Relaxed structures from a DFT study of an adatom of W on the S face on free-standing monolayer WSSe (Janus 2H)

They can include metastable forms and reference structures, such as a clean host or a free molecule. Learned potentials proposed many of the starting structures, and made any amorphous part.

A slab (S36Se36W37, charge -1, net moment 1 μB), relaxed in rev-vdW-DF2:
109
Lattice="19.4273 0 0 -9.7137 16.8245 0 0 0 19" pbc="T T F"
Se 0 2.137 7.467
Se 9.714 1.898 7.741
Se 0 13.057 7.739
Se -1.605 15.878 7.722
Se 1.605 15.878 7.722
Se 3.269 1.825 7.776
Se 16.158 1.825 7.776
Se 6.483 1.89 7.751
Se 12.945 1.89 7.751
Se -1.651 4.7 7.763
Se 1.651 4.7 7.763
Se 4.87 4.692 7.782
Se 8.103 4.717 7.788
Se 11.325 4.717 7.788
Se 14.557 4.692 7.782
Se -3.253 7.484 7.79
Se 0 7.474 7.767
Se 3.253 7.484 7.79
Se 6.502 7.519 7.832
Se 12.925 7.519 7.832
Se -4.877 10.279 7.834
Se -1.625 10.261 7.773
Se 1.625 10.262 7.773
Se 4.877 10.279 7.834
Se -3.234 13.061 7.777
Se 3.234 13.061 7.777
Se -7.976 15.8 7.848
Se 7.976 15.8 7.849
Se -4.827 15.868 7.81
Se 4.827 15.868 7.81
Se 9.714 7.539 7.856
Se 8.14 10.359 7.927
Se 11.287 10.359 7.927
Se -6.469 13.068 7.877
Se 6.47 13.068 7.877
Se 9.714 13.232 8.111
W 0 0.222 9.1
W 9.714 0.005 9.438
W -1.601 2.784 9.419
W 1.602 2.784 9.419
W 6.539 0.008 9.459
W 12.888 0.007 9.459
W 4.869 2.813 9.481
W 8.101 2.82 9.471
W 11.326 2.82 9.471
W 14.559 2.813 9.481
W 0 5.602 9.469
W 3.248 5.614 9.499
W 6.481 5.62 9.514
W 9.714 5.629 9.524
W 12.946 5.62 9.514
W 16.179 5.614 9.5
W -4.844 8.403 9.535
W -1.613 8.398 9.494
W 1.613 8.398 9.494
W 4.844 8.403 9.534
W -3.21 11.201 9.509
W 0 11.201 9.476
W 3.21 11.201 9.509
W -4.786 13.984 9.544
W -1.593 14.011 9.459
W 1.593 14.011 9.459
W 4.786 13.984 9.544
W 8.093 8.439 9.586
W 11.334 8.439 9.586
W -6.436 11.208 9.602
W 6.436 11.208 9.602
W -6.393 16.798 9.57
W 6.394 16.798 9.571
W 9.714 11.279 9.695
W -7.852 14.018 9.779
W 7.852 14.018 9.78
S 0 1.73 10.943
S 3.231 1.899 11.01
S 6.496 1.874 11.009
S 9.714 1.866 10.998
S 12.932 1.874 11.009
S 16.197 1.899 11.01
S -1.61 4.635 10.996
S 1.61 4.635 10.996
S 4.859 4.667 11.039
S 8.097 4.666 11.043
S 11.331 4.666 11.043
S 14.568 4.667 11.039
S 0 7.452 11.031
S -1.592 10.263 11.037
S 1.592 10.263 11.037
S 0 13.076 11.009
S -4.688 15.894 11.04
S -1.575 15.887 10.995
S 1.575 15.887 10.995
S 4.688 15.894 11.04
S -3.213 7.461 11.055
S 3.213 7.461 11.055
S 6.458 7.467 11.084
S 9.714 7.472 11.105
S 12.969 7.467 11.084
S -4.788 10.248 11.089
S 4.788 10.248 11.089
S -3.147 13.069 11.05
S 3.147 13.069 11.051
W 9.714 15.781 11.053
S 8.064 10.287 11.166
S 11.363 10.287 11.166
S -6.26 12.986 11.206
S 6.26 12.985 11.206
S 9.714 13.222 11.262
S -7.443 15.697 11.533
S 7.442 15.696 11.533

A slab (S81Se81W82, charge -1, net moment 1 μB), relaxed in r2SCAN+rVV10:
244
Lattice="29.1016 0 0 -14.5508 25.2028 0 0 0 19" pbc="T T F"
Se 0 2.126 7.486
Se 6.475 1.87 7.741
Se 9.708 1.878 7.707
Se 12.937 1.882 7.692
Se 16.164 1.882 7.692
Se 19.393 1.878 7.707
Se 22.626 1.87 7.741
Se 8.088 4.684 7.736
Se 11.321 4.691 7.72
Se 14.551 4.694 7.716
Se 17.781 4.691 7.72
Se 21.014 4.684 7.736
Se -1.618 15.846 7.735
Se 1.618 15.846 7.735
Se -3.231 18.644 7.723
Se 0 18.644 7.709
Se 3.231 18.644 7.723
Se -4.834 21.445 7.717
Se 4.835 21.445 7.718
Se -1.611 21.45 7.691
Se 1.611 21.45 7.691
Se -6.436 24.253 7.718
Se -3.218 24.264 7.688
Se 0 24.267 7.68
Se 3.218 24.264 7.688
Se 6.436 24.253 7.718
Se 3.264 1.814 7.783
Se 25.838 1.814 7.783
Se -1.644 4.692 7.762
Se 1.644 4.692 7.762
Se 4.853 4.669 7.758
Se 24.249 4.669 7.759
Se -3.239 7.474 7.768
Se 0 7.47 7.762
Se 3.239 7.474 7.768
Se 6.47 7.478 7.761
Se 9.706 7.492 7.753
Se 12.937 7.5 7.751
Se 16.165 7.5 7.751
Se 19.396 7.492 7.753
Se 22.631 7.478 7.761
Se -4.856 10.268 7.769
Se -1.618 10.26 7.765
Se 1.618 10.26 7.765
Se 4.856 10.268 7.769
Se 8.093 10.284 7.776
Se 11.326 10.3 7.787
Se 14.551 10.306 7.792
Se 17.776 10.3 7.787
Se 21.008 10.284 7.776
Se -6.477 13.067 7.778
Se -3.238 13.055 7.759
Se 0 13.051 7.752
Se 3.238 13.055 7.759
Se 6.477 13.067 7.778
Se 9.719 13.092 7.81
Se 12.944 13.11 7.836
Se 16.157 13.11 7.836
Se 19.383 13.092 7.81
Se -8.097 15.866 7.802
Se -4.855 15.851 7.758
Se 4.855 15.852 7.758
Se 8.097 15.866 7.803
Se -6.468 18.648 7.767
Se 6.468 18.648 7.767
Se -8.067 21.444 7.787
Se 8.067 21.444 7.787
Se -9.66 24.24 7.821
Se 9.66 24.24 7.821
Se 11.346 15.908 7.866
Se 14.551 15.926 7.901
Se 17.756 15.908 7.866
Se -9.714 18.663 7.854
Se 9.714 18.663 7.854
Se -11.302 21.446 7.905
Se 11.302 21.446 7.905
Se -12.81 24.175 7.885
Se 12.81 24.175 7.886
Se 12.977 18.742 7.963
Se 16.124 18.741 7.963
Se 14.551 21.606 8.138
W 0.001 0.218 9.109
W 6.55 0.002 9.443
W 9.739 0.001 9.399
W 12.946 0.003 9.382
W 16.156 0.003 9.382
W 19.363 0.001 9.399
W 22.551 0.002 9.443
W -1.606 2.788 9.41
W 1.606 2.788 9.41
W 8.106 2.808 9.423
W 11.33 2.808 9.401
W 14.551 2.809 9.395
W 17.772 2.808 9.401
W 20.996 2.808 9.423
W 6.478 5.604 9.449
W 9.71 5.61 9.432
W 12.938 5.612 9.425
W 16.164 5.612 9.425
W 19.391 5.61 9.432
W 22.623 5.604 9.449
W -1.614 13.992 9.447
W 1.614 13.992 9.447
W -3.222 16.79 9.436
W 0 16.79 9.424
W 3.222 16.79 9.436
W -4.821 19.589 9.433
W -1.607 19.592 9.404
W 1.607 19.592 9.404
W 4.821 19.589 9.433
W -6.41 22.392 9.437
W -3.207 22.397 9.394
W 0 22.398 9.383
W 3.207 22.397 9.394
W 6.41 22.392 9.437
W 4.871 2.807 9.455
W 24.231 2.807 9.455
W 0 5.604 9.45
W 3.251 5.612 9.466
W 25.851 5.612 9.466
W -4.854 8.404 9.466
W -1.617 8.399 9.465
W 1.617 8.399 9.465
W 4.854 8.404 9.466
W 8.089 8.406 9.461
W 11.321 8.412 9.46
W 14.551 8.414 9.462
W 17.781 8.412 9.46
W 21.013 8.406 9.461
W -6.466 11.2 9.473
W -3.233 11.196 9.463
W 0 11.196 9.459
W 3.233 11.196 9.463
W 6.466 11.2 9.473
W 9.701 11.209 9.488
W 12.935 11.216 9.503
W 16.167 11.216 9.502
W 19.4 11.209 9.488
W -8.075 13.998 9.495
W -4.843 13.993 9.463
W 4.843 13.993 9.463
W 8.075 13.998 9.495
W 11.316 14.015 9.535
W 17.786 14.015 9.534
W -9.677 16.79 9.538
W -6.446 16.789 9.474
W 6.447 16.789 9.474
W 9.677 16.79 9.538
W -8.036 19.586 9.499
W 8.036 19.586 9.5
W -9.61 22.366 9.541
W 9.61 22.366 9.542
W 14.551 14.021 9.556
W 12.929 16.828 9.608
W 16.173 16.828 9.608
W -11.265 19.59 9.612
W 11.265 19.59 9.612
W -11.214 25.179 9.569
W 11.214 25.18 9.568
W 14.551 19.663 9.712
W -12.688 22.395 9.789
W 12.688 22.395 9.79
S 0 1.745 10.919
S 9.732 1.866 10.935
S 12.945 1.864 10.921
S 16.157 1.864 10.921
S 19.37 1.866 10.936
S 11.329 4.662 10.948
S 14.551 4.661 10.944
S 17.772 4.662 10.949
S 0 18.666 10.942
S -1.598 21.467 10.924
S 1.598 21.467 10.925
S -3.198 24.268 10.922
S 0 24.267 10.912
S 3.198 24.268 10.922
S 3.242 1.905 10.986
S 6.511 1.878 10.967
S 22.591 1.878 10.967
S 25.859 1.905 10.986
S -1.617 4.646 10.965
S 1.617 4.646 10.965
S 4.871 4.671 10.987
S 8.105 4.666 10.964
S 20.996 4.666 10.964
S 24.231 4.671 10.987
S -3.237 7.471 10.998
S 0 7.459 10.994
S 3.236 7.471 10.998
S 6.476 7.464 10.988
S 9.707 7.462 10.981
S 12.936 7.46 10.978
S 16.165 7.46 10.978
S 19.394 7.462 10.981
S 22.626 7.464 10.988
S -4.847 10.265 10.998
S -1.614 10.265 10.993
S 1.614 10.265 10.993
S 4.847 10.265 10.998
S 8.08 10.262 11.004
S 11.314 10.261 11.013
S 14.551 10.26 11.018
S 17.788 10.261 11.013
S 21.021 10.262 11.004
S -6.448 13.06 11.008
S -3.222 13.064 10.989
S 0 13.066 10.982
S 3.222 13.064 10.989
S 6.448 13.06 11.008
S 9.683 13.061 11.035
S 19.418 13.061 11.035
S -8.037 15.852 11.033
S -4.819 15.861 10.989
S -1.606 15.865 10.967
S 1.606 15.865 10.967
S 4.819 15.861 10.989
S 8.037 15.852 11.034
S -6.402 18.656 11
S -3.202 18.664 10.956
S 3.202 18.664 10.956
S 6.402 18.656 11.001
S -7.958 21.454 11.026
S -4.788 21.464 10.952
S 4.788 21.464 10.952
S 7.958 21.454 11.026
W 14.551 24.152 11.041
S -9.508 24.276 11.024
S -6.38 24.269 10.956
S 6.38 24.27 10.957
S 9.509 24.276 11.024
S 12.926 13.062 11.061
S 16.175 13.062 11.061
S 11.285 15.862 11.089
S 14.551 15.867 11.119
S 17.817 15.862 11.088
S -9.608 18.636 11.077
S 9.608 18.636 11.077
S 12.896 18.679 11.17
S 16.206 18.679 11.17
S -11.085 21.372 11.196
S 11.085 21.372 11.196
S 14.551 21.603 11.264
S -12.283 24.084 11.514
S 12.283 24.085 11.514

A slab (S36Se36W37, charge -2), relaxed in r2SCAN+rVV10:
109
Lattice="19.4011 0 0 -9.7005 16.8018 0 0 0 19" pbc="T T F"
Se 0 2.16 7.457
Se -1.651 4.729 7.729
Se 1.651 4.729 7.729
Se 0 7.496 7.734
Se 0 13.058 7.744
Se -1.614 15.862 7.744
Se 1.615 15.862 7.744
Se 3.245 1.804 7.8
Se 16.157 1.804 7.8
Se 6.461 1.872 7.77
Se 9.701 1.883 7.756
Se 12.941 1.872 7.771
Se 4.861 4.67 7.774
Se 8.09 4.689 7.786
Se 11.312 4.689 7.786
Se 14.541 4.67 7.774
Se -3.252 7.487 7.763
Se 3.252 7.488 7.763
Se 6.491 7.494 7.815
Se 9.701 7.507 7.843
Se 12.91 7.494 7.815
Se -4.87 10.269 7.821
Se -1.624 10.27 7.756
Se 1.624 10.27 7.756
Se 4.871 10.269 7.821
Se -3.238 13.058 7.787
Se 3.239 13.058 7.787
Se -4.855 15.85 7.846
Se 4.856 15.851 7.847
Se 8.122 10.322 7.917
Se 11.279 10.322 7.916
Se -6.462 13.047 7.879
Se 6.463 13.047 7.879
Se -8.022 15.774 7.961
Se 8.023 15.775 7.961
Se 9.701 13.168 8.112
W 0.001 0.343 9.193
W 9.701 0 9.44
W -1.583 2.854 9.393
W 1.583 2.854 9.393
W 0 5.635 9.419
W 0 11.194 9.449
W 6.515 0.001 9.468
W 12.886 0.001 9.469
W 4.847 2.806 9.472
W 8.085 2.805 9.464
W 11.316 2.805 9.464
W 14.555 2.807 9.472
W -3.242 5.628 9.458
W 3.242 5.628 9.458
W 6.467 5.604 9.486
W 9.701 5.607 9.5
W 12.935 5.604 9.486
W -4.836 8.39 9.497
W -1.612 8.404 9.451
W 1.612 8.405 9.451
W 4.836 8.391 9.497
W -3.207 11.187 9.484
W 3.207 11.188 9.484
W -4.79 13.955 9.546
W -1.593 13.993 9.453
W 1.594 13.993 9.454
W 4.791 13.955 9.547
W 8.079 8.405 9.554
W 11.322 8.405 9.554
W -6.423 11.179 9.58
W 6.423 11.179 9.581
W -6.409 16.761 9.605
W 6.409 16.761 9.605
W 9.701 11.221 9.674
W -7.851 13.918 9.789
W 7.852 13.919 9.789
S 0 1.925 10.943
W 9.701 15.672 10.94
S 3.194 1.919 10.985
S 6.473 1.874 10.994
S 9.701 1.861 10.982
S 12.928 1.875 10.994
S 16.208 1.92 10.986
S -1.605 4.693 10.954
S 1.606 4.692 10.954
S 4.839 4.67 10.999
S 8.08 4.657 11.011
S 11.321 4.657 11.011
S 14.562 4.67 10.999
S 6.442 7.447 11.04
S 12.959 7.447 11.04
S -3.206 7.465 11.004
S 0 7.469 10.976
S 3.206 7.465 11.004
S -4.777 10.221 11.049
S 4.778 10.221 11.049
S -1.589 10.252 10.995
S 1.589 10.252 10.996
S -3.143 13.041 11.028
S 3.143 13.041 11.028
S 0 13.054 10.985
S -4.696 15.857 11.042
S -1.577 15.862 10.984
S 1.578 15.862 10.985
S 4.697 15.857 11.042
S 9.701 7.447 11.063
S 8.045 10.238 11.129
S 11.356 10.238 11.128
S -6.241 12.93 11.201
S 6.242 12.93 11.202
S 9.701 13.093 11.242
S -7.466 15.626 11.543
S 7.467 15.627 11.543

A slab (S36Se36W37, charge -2), relaxed in rev-vdW-DF2:
109
Lattice="19.4273 0 0 -9.7137 16.8245 0 0 0 19" pbc="T T F"
Se 0 2.161 7.441
Se 9.714 1.886 7.738
Se -1.653 4.732 7.711
Se 1.654 4.732 7.71
Se -3.256 7.497 7.744
Se 0 7.505 7.714
Se 3.257 7.497 7.744
Se -1.627 10.284 7.736
Se 1.627 10.284 7.736
Se 0 13.076 7.723
Se -1.618 15.884 7.724
Se 1.618 15.884 7.724
Se 3.247 1.804 7.785
Se 16.18 1.804 7.785
Se 6.468 1.875 7.753
Se 12.96 1.875 7.753
Se 4.866 4.675 7.757
Se 8.1 4.696 7.769
Se 11.327 4.696 7.769
Se 14.561 4.675 7.757
Se 6.499 7.504 7.797
Se 9.714 7.518 7.825
Se 12.928 7.504 7.797
Se -4.88 10.284 7.803
Se 4.88 10.285 7.803
Se -3.246 13.077 7.768
Se 3.246 13.077 7.768
Se -4.867 15.873 7.83
Se 4.867 15.873 7.83
Se 8.133 10.337 7.899
Se 11.294 10.337 7.899
Se -6.476 13.067 7.86
Se 6.476 13.068 7.86
Se -8.038 15.794 7.943
Se 8.038 15.795 7.944
Se 9.714 13.191 8.1
W 0 0.345 9.2
W 9.714 -0.001 9.437
W -1.583 2.857 9.395
W 1.583 2.857 9.395
W 0 5.642 9.416
W -1.614 8.416 9.448
W 1.615 8.416 9.448
W 0 11.21 9.446
W 6.524 0.001 9.467
W 12.903 0.001 9.467
W 4.852 2.81 9.473
W 8.096 2.809 9.463
W 11.332 2.809 9.463
W 14.575 2.81 9.473
W -3.245 5.636 9.458
W 3.245 5.636 9.458
W 6.475 5.611 9.485
W 9.714 5.615 9.499
W 12.953 5.611 9.485
W -4.841 8.402 9.495
W 4.842 8.402 9.495
W -3.212 11.204 9.482
W 3.212 11.204 9.482
W -4.799 13.974 9.547
W -1.596 14.012 9.45
W 1.596 14.012 9.45
W 4.799 13.974 9.547
W 8.089 8.417 9.553
W 11.338 8.417 9.553
W -6.432 11.196 9.581
W 6.433 11.196 9.581
W -6.423 16.781 9.608
W 6.423 16.781 9.608
W 9.714 11.235 9.674
W -7.86 13.939 9.793
W 7.86 13.939 9.793
S 0 1.931 10.964
S 3.195 1.923 10.997
S 6.482 1.876 11.005
S 9.714 1.862 10.991
S 12.945 1.876 11.005
S 16.233 1.923 10.998
S -1.607 4.7 10.965
S 1.607 4.7 10.965
S 4.845 4.677 11.01
S 8.091 4.663 11.021
S 11.337 4.663 11.021
S 14.583 4.677 11.01
S -3.209 7.476 11.014
S 0 7.479 10.985
S 3.209 7.476 11.014
S -1.591 10.267 11.004
S 1.591 10.267 11.004
S -3.147 13.059 11.038
S 0 13.072 10.993
S 3.147 13.059 11.038
W 9.714 15.698 10.972
S -1.579 15.882 10.994
S 1.579 15.882 10.994
S 6.449 7.458 11.05
S 9.714 7.458 11.073
S 12.978 7.458 11.05
S -4.783 10.235 11.059
S 4.783 10.235 11.059
S 8.054 10.252 11.14
S 11.373 10.252 11.14
S -4.701 15.877 11.053
S 4.701 15.877 11.053
S -6.247 12.947 11.218
S 6.247 12.947 11.218
S 9.714 13.112 11.252
S -7.466 15.642 11.559
S 7.466 15.642 11.559

A slab (S81Se81W82, charge -2), relaxed in r2SCAN+rVV10:
244
Lattice="29.1016 0 0 -14.5508 25.2028 0 0 0 19" pbc="T T F"
Se 0 2.155 7.462
Se 0 24.27 7.65
Se 6.451 1.855 7.733
Se 9.693 1.869 7.685
Se 12.932 1.875 7.662
Se 16.17 1.875 7.662
Se 19.409 1.869 7.685
Se 22.65 1.855 7.733
Se -1.647 4.729 7.695
Se 1.647 4.729 7.696
Se 4.847 4.655 7.72
Se 8.079 4.667 7.7
Se 11.315 4.677 7.682
Se 14.551 4.681 7.675
Se 17.787 4.677 7.681
Se 21.023 4.667 7.7
Se 24.255 4.655 7.719
Se -3.244 7.491 7.694
Se 0 7.503 7.681
Se 3.244 7.491 7.695
Se 6.47 7.47 7.701
Se 9.703 7.477 7.698
Se 12.935 7.484 7.698
Se 16.166 7.484 7.698
Se 19.399 7.477 7.698
Se 22.632 7.47 7.701
Se -4.859 10.277 7.692
Se -1.621 10.283 7.681
Se 1.621 10.282 7.681
Se 4.86 10.277 7.692
Se 8.093 10.277 7.708
Se 11.325 10.286 7.723
Se 14.551 10.291 7.729
Se 17.776 10.286 7.722
Se 21.008 10.277 7.708
Se -6.478 13.071 7.705
Se -3.239 13.07 7.681
Se 0 13.072 7.671
Se 3.24 13.07 7.681
Se 6.478 13.071 7.705
Se 9.717 13.084 7.741
Se 19.384 13.084 7.741
Se -8.095 15.867 7.74
Se -4.857 15.863 7.693
Se -1.619 15.863 7.667
Se 1.619 15.863 7.667
Se 4.857 15.863 7.693
Se 8.095 15.867 7.74
Se -6.473 18.657 7.721
Se -3.235 18.658 7.672
Se 0 18.659 7.656
Se 3.235 18.658 7.672
Se 6.473 18.657 7.721
Se -4.846 21.455 7.688
Se -1.615 21.461 7.653
Se 1.615 21.461 7.653
Se 4.846 21.455 7.688
Se -6.463 24.254 7.709
Se -3.231 24.267 7.663
Se 3.231 24.267 7.663
Se 6.463 24.254 7.708
Se 3.238 1.794 7.79
Se 25.864 1.794 7.79
Se 12.943 13.097 7.77
Se 16.158 13.097 7.77
Se 11.341 15.897 7.806
Se 14.551 15.912 7.842
Se 17.76 15.897 7.806
Se -9.714 18.661 7.812
Se 9.715 18.661 7.812
Se -8.083 21.452 7.771
Se 8.084 21.452 7.771
Se -9.708 24.242 7.839
Se 9.708 24.242 7.84
Se 12.97 18.722 7.921
Se 16.132 18.722 7.921
Se -11.308 21.443 7.884
Se 11.308 21.443 7.884
Se -12.876 24.172 7.985
Se 12.876 24.172 7.985
Se 14.551 21.562 8.122
W -0.001 0.352 9.215
W 0 22.398 9.348
W 12.942 0 9.353
W 16.16 0 9.353
W 4.852 2.81 9.439
W 8.093 2.803 9.401
W 11.323 2.802 9.371
W 14.551 2.803 9.361
W 17.778 2.803 9.37
W 21.009 2.804 9.4
W 24.249 2.81 9.439
W -1.589 2.872 9.379
W 1.589 2.872 9.38
W -3.249 5.646 9.406
W 3.249 5.646 9.407
W 6.471 5.607 9.402
W 9.704 5.604 9.388
W 12.935 5.604 9.38
W 16.166 5.604 9.38
W 19.397 5.604 9.388
W 22.631 5.607 9.402
W 0 5.655 9.38
W -4.855 8.419 9.395
W -1.618 8.43 9.385
W 1.619 8.43 9.385
W 4.855 8.419 9.395
W 8.086 8.405 9.398
W 11.318 8.404 9.402
W 14.551 8.404 9.404
W 17.783 8.404 9.402
W 21.016 8.405 9.398
W -6.466 11.205 9.399
W -3.234 11.212 9.383
W 0 11.216 9.376
W 3.234 11.212 9.383
W 6.466 11.205 9.399
W 9.699 11.202 9.42
W 12.934 11.203 9.437
W 16.168 11.203 9.437
W 19.402 11.202 9.42
W -8.072 13.993 9.426
W -4.843 13.999 9.391
W -1.614 14.004 9.371
W 1.614 14.004 9.371
W 4.843 13.999 9.391
W 8.072 13.993 9.426
W -6.445 16.787 9.416
W -3.222 16.795 9.375
W 0 16.798 9.361
W 3.222 16.795 9.375
W 6.445 16.787 9.416
W -4.823 19.589 9.39
W -1.608 19.595 9.357
W 1.608 19.595 9.357
W 4.823 19.588 9.391
W -6.417 22.389 9.418
W -3.211 22.396 9.363
W 3.212 22.396 9.363
W 6.417 22.388 9.418
W -8.021 25.199 9.444
W -4.823 25.2 9.38
W 4.823 25.199 9.379
W 8.021 25.199 9.444
W 11.313 14 9.469
W 14.551 14.003 9.491
W 17.789 14 9.469
W -9.672 16.775 9.482
W 9.672 16.775 9.482
W -8.036 19.577 9.464
W 8.037 19.577 9.464
W -9.623 22.349 9.54
W 9.623 22.349 9.54
W 12.925 16.801 9.553
W 16.177 16.801 9.553
W -11.259 19.57 9.58
W 11.259 19.57 9.58
W -11.246 25.164 9.606
W 11.247 25.164 9.607
W 14.551 19.613 9.681
W -12.695 22.307 9.799
W 12.696 22.307 9.799
S 9.725 1.866 10.911
S 12.942 1.862 10.89
S 16.159 1.862 10.89
S 19.377 1.866 10.91
S 0 1.966 10.936
S -1.615 4.73 10.919
S 1.615 4.729 10.919
S 4.856 4.695 10.943
S 8.095 4.673 10.925
S 11.324 4.663 10.908
S 14.551 4.66 10.902
S 17.777 4.663 10.908
S 21.006 4.674 10.925
S 24.245 4.695 10.943
S -3.234 7.508 10.928
S 0 7.508 10.918
S 3.234 7.508 10.928
S 6.468 7.477 10.927
S 9.701 7.464 10.925
S 12.934 7.458 10.925
S 16.168 7.458 10.924
S 19.4 7.464 10.925
S 22.633 7.477 10.927
S -4.844 10.281 10.924
S -1.613 10.291 10.913
S 1.613 10.291 10.913
S 4.844 10.281 10.924
S 8.075 10.264 10.935
S 11.31 10.255 10.949
S 17.791 10.255 10.949
S 21.027 10.264 10.935
S -6.444 13.06 10.936
S -3.22 13.073 10.913
S 0 13.078 10.904
S 3.22 13.073 10.913
S 6.444 13.06 10.936
S -4.816 15.857 10.925
S -1.605 15.867 10.9
S 1.605 15.867 10.9
S 4.816 15.857 10.925
S -3.201 18.659 10.905
S 0 18.664 10.889
S 3.201 18.659 10.905
S -4.788 21.455 10.921
S -1.598 21.462 10.887
S 1.598 21.462 10.887
S 4.788 21.455 10.921
W 14.551 24.059 10.943
S -6.387 24.263 10.943
S -3.201 24.264 10.895
S 0 24.264 10.881
S 3.201 24.264 10.895
S 6.388 24.263 10.943
S 3.206 1.936 10.97
S 6.494 1.885 10.953
S 22.607 1.885 10.953
S 25.896 1.937 10.97
S 14.551 10.253 10.955
S 12.924 13.047 10.995
S 16.178 13.047 10.995
S 9.678 13.051 10.967
S 19.424 13.051 10.967
S -8.031 15.838 10.973
S 8.031 15.839 10.973
S 11.278 15.838 11.03
S 17.823 15.838 11.03
S -9.601 18.607 11.035
S -6.399 18.643 10.956
S 6.399 18.643 10.956
S 9.601 18.607 11.035
S -7.957 21.435 11.006
S 7.957 21.435 11.006
S -9.523 24.257 11.034
S 9.523 24.257 11.034
S 14.551 15.841 11.059
S 12.885 18.631 11.13
S 16.217 18.631 11.13
S -11.069 21.323 11.201
S 11.07 21.323 11.201
S 14.551 21.484 11.248
S -12.31 24.025 11.538
S 12.31 24.024 11.538
